Relaxed structures: P63/mmc MoS2(0001) on P-4m2 InGaP2(112) [zincblende (110)]

10 cells of MoS2(0001) on 2 of InGaP2(112), with [1-100] along [1-10]; the film is strained by +2.5% and +1.1% in the plane and −0.4% along its normal. The learned potential PET-MAD placed the film on the substrate, for up to three pairs of terminations. DFT then relaxed up to 6 Å on each side of the interface, with the rest of the substrate held and the rest of the film rigid, and the same atoms of each slab alone.

The interface (22 Ga, 22 In, 40 Mo, 44 P and 80 S atoms), relaxed in r2SCAN+rVV10:
208
Lattice="5.6352 0 0 0 16.0437 0 0 0 60.48" pbc="T T F"
P 4.179 1.657 7.749
P 4.179 9.679 7.749
P 3.953 5.893 7.904
P 3.953 13.915 7.904
In 5.257 3.819 8.412
In 5.257 11.841 8.412
Ga 5.234 7.747 8.477
Ga 5.234 15.769 8.477
In 2.818 1.778 9.925
In 2.818 9.8 9.925
Ga 2.808 5.791 10.001
P 1.402 7.706 9.968
Ga 2.808 13.812 10.001
P 1.402 15.728 9.968
P 1.413 3.874 10.145
P 1.413 11.896 10.145
P 4.22 5.732 11.948
P 4.22 13.754 11.948
P 4.183 1.892 12.098
Ga 5.616 3.798 12.069
In 5.619 7.838 12.073
P 4.183 9.914 12.098
Ga 5.616 11.82 12.069
In 5.619 15.859 12.073
Ga 2.818 1.822 14.048
P 1.409 3.742 13.964
In 2.818 5.833 14.048
Ga 2.818 9.844 14.048
P 1.409 11.764 13.964
In 2.818 13.855 14.048
P 1.409 7.925 14.133
P 1.409 15.946 14.133
P 4.226 1.762 15.969
P 4.226 9.784 15.969
In 0 3.854 16.054
P 4.226 5.945 16.139
Ga 0 7.865 16.054
In 0 11.876 16.054
P 4.226 13.967 16.139
Ga 0 15.887 16.054
P 1.409 7.805 17.974
P 1.409 15.827 17.974
In 2.818 1.875 18.059
P 1.409 3.966 18.144
Ga 2.818 5.886 18.059
In 2.818 9.896 18.059
P 1.409 11.988 18.144
Ga 2.818 13.907 18.059
P 4.226 5.826 19.979
P 4.226 13.848 19.979
P 4.226 1.987 20.149
Ga 0 3.906 20.064
In 0 7.917 20.064
P 4.226 10.009 20.149
Ga 0 11.928 20.064
In 0 15.939 20.064
P 1.409 3.846 21.985
P 1.409 11.868 21.985
Ga 2.818 1.927 22.07
In 2.818 5.938 22.07
Ga 2.818 9.949 22.07
In 2.818 13.96 22.07
P 1.409 0.007 22.155
P 1.409 8.029 22.155
P 4.189 1.854 24.012
P 4.184 9.872 24.015
In 5.613 11.954 24.049
In 5.614 3.938 24.051
Ga 5.624 7.973 24.063
Ga 5.626 15.997 24.053
P 4.22 6.048 24.164
P 4.228 14.068 24.157
P 1.393 7.888 26.008
P 1.415 15.914 25.98
P 1.419 4.066 26.143
Ga 2.817 5.994 26.107
P 1.426 12.089 26.134
Ga 2.825 14.009 26.095
In 2.825 1.964 26.174
In 2.818 9.973 26.177
Ga 5.252 4.016 27.616
Ga 5.256 12.056 27.599
In 5.277 15.964 27.748
In 5.265 7.942 27.806
P 3.944 5.846 28.186
P 3.952 13.89 28.178
P 4.179 2.091 28.333
P 4.183 10.14 28.317
S 5.479 8.11 31.247
S 2.665 0.094 31.25
S 5.503 1.696 31.273
S 2.658 3.307 31.257
S 5.486 4.898 31.251
S 2.64 6.517 31.264
S 2.638 9.715 31.264
S 5.485 11.332 31.256
S 2.652 12.919 31.259
S 5.495 14.538 31.256
Mo 4.543 0.095 32.791
Mo 1.731 1.699 32.806
Mo 4.537 3.3 32.79
Mo 1.719 4.908 32.804
Mo 4.523 6.506 32.782
Mo 1.712 8.115 32.81
Mo 4.521 9.722 32.78
Mo 1.716 11.322 32.808
Mo 4.532 12.931 32.786
Mo 1.726 14.531 32.799
S 2.673 0.09 34.334
S 5.483 1.698 34.334
S 2.669 3.305 34.338
S 5.471 4.908 34.327
S 2.661 6.51 34.339
S 5.459 8.114 34.321
S 2.661 9.718 34.34
S 5.466 11.322 34.326
S 2.666 12.928 34.337
S 5.481 14.531 34.328
S 4.501 0.093 37.43
S 1.684 1.697 37.43
S 4.501 3.302 37.43
S 1.684 4.906 37.43
S 4.501 6.511 37.43
S 1.684 8.115 37.43
S 4.501 9.719 37.43
S 1.684 11.324 37.43
S 4.501 12.928 37.43
S 1.684 14.532 37.43
Mo 2.626 0.093 38.972
Mo 5.443 1.698 38.972
Mo 2.626 3.302 38.972
Mo 5.443 4.907 38.972
Mo 2.626 6.511 38.972
Mo 5.443 8.115 38.972
Mo 2.626 9.72 38.972
Mo 5.443 11.324 38.972
Mo 2.626 12.928 38.972
Mo 5.443 14.533 38.972
S 4.5 0.093 40.514
S 1.683 1.697 40.514
S 4.5 3.302 40.514
S 1.683 4.906 40.514
S 4.5 6.511 40.514
S 1.683 8.115 40.514
S 4.5 9.719 40.514
S 1.683 11.324 40.514
S 4.5 12.928 40.514
S 1.683 14.532 40.514
S 2.622 0.096 43.608
S 5.44 1.701 43.608
S 2.622 3.305 43.608
S 5.44 4.909 43.608
S 2.622 6.514 43.608
S 5.44 8.118 43.608
S 2.622 9.723 43.608
S 5.44 11.327 43.608
S 2.622 12.931 43.608
S 5.44 14.536 43.608
Mo 4.498 0.095 45.149
Mo 1.68 1.7 45.149
Mo 4.498 3.304 45.149
Mo 1.68 4.908 45.149
Mo 4.498 6.513 45.149
Mo 1.68 8.117 45.149
Mo 4.498 9.721 45.149
Mo 1.68 11.326 45.149
Mo 4.498 12.93 45.149
Mo 1.68 14.535 45.149
S 2.623 0.095 46.691
S 5.441 1.699 46.691
S 2.623 3.303 46.691
S 5.441 4.908 46.691
S 2.623 6.512 46.691
S 5.441 8.117 46.691
S 2.623 9.721 46.691
S 5.441 11.325 46.691
S 2.623 12.93 46.691
S 5.441 14.534 46.691
S 4.502 0.096 49.735
S 1.685 1.7 49.735
S 4.502 3.305 49.735
S 1.685 4.909 49.735
S 4.502 6.513 49.735
S 1.685 8.118 49.735
S 4.502 9.722 49.735
S 1.685 11.326 49.735
S 4.502 12.931 49.735
S 1.685 14.535 49.735
Mo 2.626 0.095 51.277
Mo 5.444 1.699 51.277
Mo 2.626 3.303 51.277
Mo 5.444 4.908 51.277
Mo 2.626 6.512 51.277
Mo 5.444 8.117 51.277
Mo 2.626 9.721 51.277
Mo 5.444 11.325 51.277
Mo 2.626 12.93 51.277
Mo 5.444 14.534 51.277
S 4.502 0.095 52.818
S 1.684 1.699 52.818
S 4.502 3.304 52.818
S 1.684 4.908 52.818
S 4.502 6.512 52.818
S 1.684 8.117 52.818
S 4.502 9.721 52.818
S 1.684 11.326 52.818
S 4.502 12.93 52.818
S 1.684 14.534 52.818

The strained slab of P63/mmc MoS2(0001) alone (40 Mo and 80 S atoms), relaxed in r2SCAN+rVV10:
120
Lattice="5.6352 0 0 0 16.0437 0 0 0 34.56" pbc="T T F"
S 2.639 0.094 6.51
S 5.456 1.698 6.51
S 2.639 3.303 6.51
S 5.456 4.907 6.51
S 2.639 6.512 6.51
S 5.456 8.116 6.51
S 2.639 9.72 6.51
S 5.456 11.325 6.51
S 2.639 12.929 6.51
S 5.456 14.533 6.51
Mo 4.513 0.094 8.047
Mo 1.696 1.698 8.047
Mo 4.514 3.303 8.047
Mo 1.696 4.907 8.047
Mo 4.514 6.511 8.047
Mo 1.696 8.116 8.047
Mo 4.513 9.72 8.047
Mo 1.696 11.325 8.047
Mo 4.513 12.929 8.047
Mo 1.696 14.533 8.046
S 2.639 0.094 9.584
S 5.457 1.698 9.584
S 2.639 3.303 9.584
S 5.457 4.907 9.584
S 2.639 6.512 9.584
S 5.457 8.116 9.584
S 2.639 9.72 9.584
S 5.457 11.325 9.584
S 2.639 12.929 9.584
S 5.457 14.533 9.584
S 4.516 0.094 12.648
S 1.699 1.699 12.648
S 4.516 3.303 12.648
S 1.699 4.907 12.648
S 4.516 6.512 12.648
S 1.699 8.116 12.648
S 4.516 9.721 12.648
S 1.699 11.325 12.648
S 4.516 12.929 12.648
S 1.699 14.534 12.648
Mo 2.641 0.095 14.189
Mo 5.458 1.699 14.189
Mo 2.641 3.304 14.189
Mo 5.458 4.908 14.189
Mo 2.641 6.512 14.189
Mo 5.458 8.117 14.189
Mo 2.641 9.721 14.189
Mo 5.458 11.325 14.189
Mo 2.641 12.93 14.189
Mo 5.458 14.534 14.189
S 4.515 0.094 15.731
S 1.697 1.699 15.731
S 4.515 3.303 15.731
S 1.697 4.907 15.731
S 4.515 6.512 15.731
S 1.697 8.116 15.731
S 4.515 9.72 15.731
S 1.697 11.325 15.731
S 4.515 12.929 15.731
S 1.697 14.534 15.731
S 2.637 0.098 18.825
S 5.454 1.702 18.825
S 2.637 3.306 18.825
S 5.454 4.911 18.825
S 2.637 6.515 18.825
S 5.454 8.119 18.825
S 2.637 9.724 18.825
S 5.454 11.328 18.825
S 2.637 12.932 18.825
S 5.454 14.537 18.825
Mo 4.513 0.097 20.366
Mo 1.695 1.701 20.366
Mo 4.513 3.305 20.366
Mo 1.695 4.91 20.366
Mo 4.513 6.514 20.366
Mo 1.695 8.118 20.366
Mo 4.513 9.723 20.366
Mo 1.695 11.327 20.366
Mo 4.513 12.931 20.366
Mo 1.695 14.536 20.366
S 2.638 0.096 21.908
S 5.455 1.7 21.908
S 2.638 3.305 21.908
S 5.455 4.909 21.908
S 2.638 6.513 21.908
S 5.455 8.118 21.908
S 2.638 9.722 21.908
S 5.455 11.326 21.908
S 2.638 12.931 21.908
S 5.455 14.535 21.908
S 4.517 0.097 24.953
S 1.7 1.702 24.953
S 4.517 3.306 24.953
S 1.7 4.91 24.953
S 4.517 6.515 24.953
S 1.7 8.119 24.953
S 4.517 9.723 24.953
S 1.7 11.328 24.953
S 4.517 12.932 24.953
S 1.7 14.537 24.953
Mo 2.641 0.096 26.494
Mo 5.459 1.7 26.494
Mo 2.641 3.305 26.494
Mo 5.459 4.909 26.494
Mo 2.641 6.513 26.494
Mo 5.459 8.118 26.494
Mo 2.641 9.722 26.494
Mo 5.459 11.326 26.494
Mo 2.641 12.931 26.494
Mo 5.459 14.535 26.494
S 4.516 0.096 28.035
S 1.699 1.701 28.035
S 4.516 3.305 28.035
S 1.699 4.909 28.035
S 4.516 6.514 28.035
S 1.699 8.118 28.035
S 4.516 9.723 28.035
S 1.699 11.327 28.035
S 4.516 12.931 28.035
S 1.699 14.536 28.035
